Relaxed crystal structures

Cu6Zn3Al (P21/m), relaxed in r2SCAN:
{"group": "P2_1/m", "cell": {"a": 7.889, "b": 3.776, "c": 8.292, "beta": 94.13}, "sites": [["Cu", "2e", 0.0502, 0.25, 0.4028], ["Cu", "2e", 0.1511, 0.25, 0.701], ["Cu", "2e", 0.2472, 0.25, 1.0005], ["Cu", "2e", 0.4495, 0.25, 0.5995], ["Cu", "2e", 0.6481, 0.25, 0.2004], ["Cu", "2e", 0.8525, 0.25, 0.8015], ["Zn", "2e", 0.3487, 0.25, 0.3013], ["Zn", "2e", 0.5487, 0.25, 0.8988], ["Zn", "2e", 0.7529, 0.25, 0.4956], ["Al", "2e", 0.9455, 0.25, 0.1096]]}

Li3Cu6Al (P21/m), relaxed in r2SCAN:
{"group": "P2_1/m", "cell": {"a": 8.012, "b": 3.715, "c": 8.312, "beta": 92.65}, "sites": [["Li", "2e", 0.0052, 0.25, 0.2477], ["Li", "2e", 0.4013, 0.25, 0.4462], ["Li", "2e", 0.7963, 0.25, 0.6594], ["Cu", "2e", 0.095, 0.25, 0.5517], ["Cu", "2e", 0.187, 0.25, 0.8447], ["Cu", "2e", 0.3083, 0.25, 0.1321], ["Cu", "2e", 0.488, 0.25, 0.7633], ["Cu", "2e", 0.7146, 0.25, 0.3483], ["Cu", "2e", 0.902, 0.25, 0.9584], ["Al", "2e", 0.6159, 0.25, 0.0589]]}

Li (Fm-3m), no spin, relaxed in r2SCAN:
{"group": "Fm-3m", "cell": {"a": 4.379}, "sites": [["Li", "4a", 0, 0, 0]]}

Au6CdZn3 (P21/m), relaxed in r2SCAN:
{"group": "P2_1/m", "cell": {"a": 8.418, "b": 4.294, "c": 9.277, "beta": 96.9}, "sites": [["Au", "2e", 0.0255, 0.25, 0.3995], ["Au", "2e", 0.2311, 0.25, 0.9763], ["Au", "2e", 0.3351, 0.25, 0.2877], ["Au", "2e", 0.4399, 0.25, 0.5897], ["Au", "2e", 0.6681, 0.25, 0.2213], ["Au", "2e", 0.8847, 0.25, 0.8066], ["Cd", "2e", 0.5597, 0.25, 0.8977], ["Zn", "2e", 0.1561, 0.25, 0.6839], ["Zn", "2e", 0.7467, 0.25, 0.5232], ["Zn", "2e", 0.9496, 0.25, 0.1015]]}

Pd6CdZn3 (P21/m), relaxed in r2SCAN:
{"group": "P2_1/m", "cell": {"a": 8.059, "b": 4.126, "c": 8.945, "beta": 97.8}, "sites": [["Pd", "2e", 0.0362, 0.25, 0.3992], ["Pd", "2e", 0.2279, 0.25, 0.9835], ["Pd", "2e", 0.3449, 0.25, 0.292], ["Pd", "2e", 0.4354, 0.25, 0.591], ["Pd", "2e", 0.6735, 0.25, 0.22], ["Pd", "2e", 0.8755, 0.25, 0.8086], ["Cd", "2e", 0.5553, 0.25, 0.895], ["Zn", "2e", 0.1492, 0.25, 0.6873], ["Zn", "2e", 0.7455, 0.25, 0.5234], ["Zn", "2e", 0.9515, 0.25, 0.1043]]}

Cu6Zn3Ga (P21/m), relaxed in r2SCAN:
{"group": "P2_1/m", "cell": {"a": 7.932, "b": 3.766, "c": 8.289, "beta": 93.68}, "sites": [["Cu", "2e", 0.0519, 0.25, 0.4008], ["Cu", "2e", 0.2515, 0.25, 0.0004], ["Cu", "2e", 0.3492, 0.25, 0.3022], ["Cu", "2e", 0.4491, 0.25, 0.5978], ["Cu", "2e", 0.6495, 0.25, 0.1982], ["Cu", "2e", 0.8503, 0.25, 0.7991], ["Zn", "2e", 0.1491, 0.25, 0.6993], ["Zn", "2e", 0.7472, 0.25, 0.5024], ["Zn", "2e", 0.9527, 0.25, 0.1016], ["Ga", "2e", 0.5542, 0.25, 0.8891]]}

Pt6CdZn3 (P21/m), relaxed in r2SCAN:
{"group": "P2_1/m", "cell": {"a": 8.368, "b": 4.052, "c": 8.851, "beta": 94.53}, "sites": [["Pt", "2e", 0.0367, 0.25, 0.3978], ["Pt", "2e", 0.2281, 0.25, 0.9885], ["Pt", "2e", 0.3431, 0.25, 0.2953], ["Pt", "2e", 0.4427, 0.25, 0.5922], ["Pt", "2e", 0.6676, 0.25, 0.2192], ["Pt", "2e", 0.8737, 0.25, 0.8063], ["Cd", "2e", 0.5548, 0.25, 0.8984], ["Zn", "2e", 0.1522, 0.25, 0.6881], ["Zn", "2e", 0.7502, 0.25, 0.5196], ["Zn", "2e", 0.9471, 0.25, 0.104]]}

Li3Cu6Al (P21/m), relaxed in PBEsol:
{"group": "P2_1/m", "cell": {"a": 7.96, "b": 3.698, "c": 8.296, "beta": 92.94}, "sites": [["Li", "2e", 0.0053, 0.25, 0.248], ["Li", "2e", 0.4009, 0.25, 0.4468], ["Li", "2e", 0.7968, 0.25, 0.6588], ["Cu", "2e", 0.0949, 0.25, 0.5517], ["Cu", "2e", 0.1869, 0.25, 0.8443], ["Cu", "2e", 0.3076, 0.25, 0.1333], ["Cu", "2e", 0.4889, 0.25, 0.7619], ["Cu", "2e", 0.714, 0.25, 0.3491], ["Cu", "2e", 0.9022, 0.25, 0.9578], ["Al", "2e", 0.6165, 0.25, 0.0594]]}
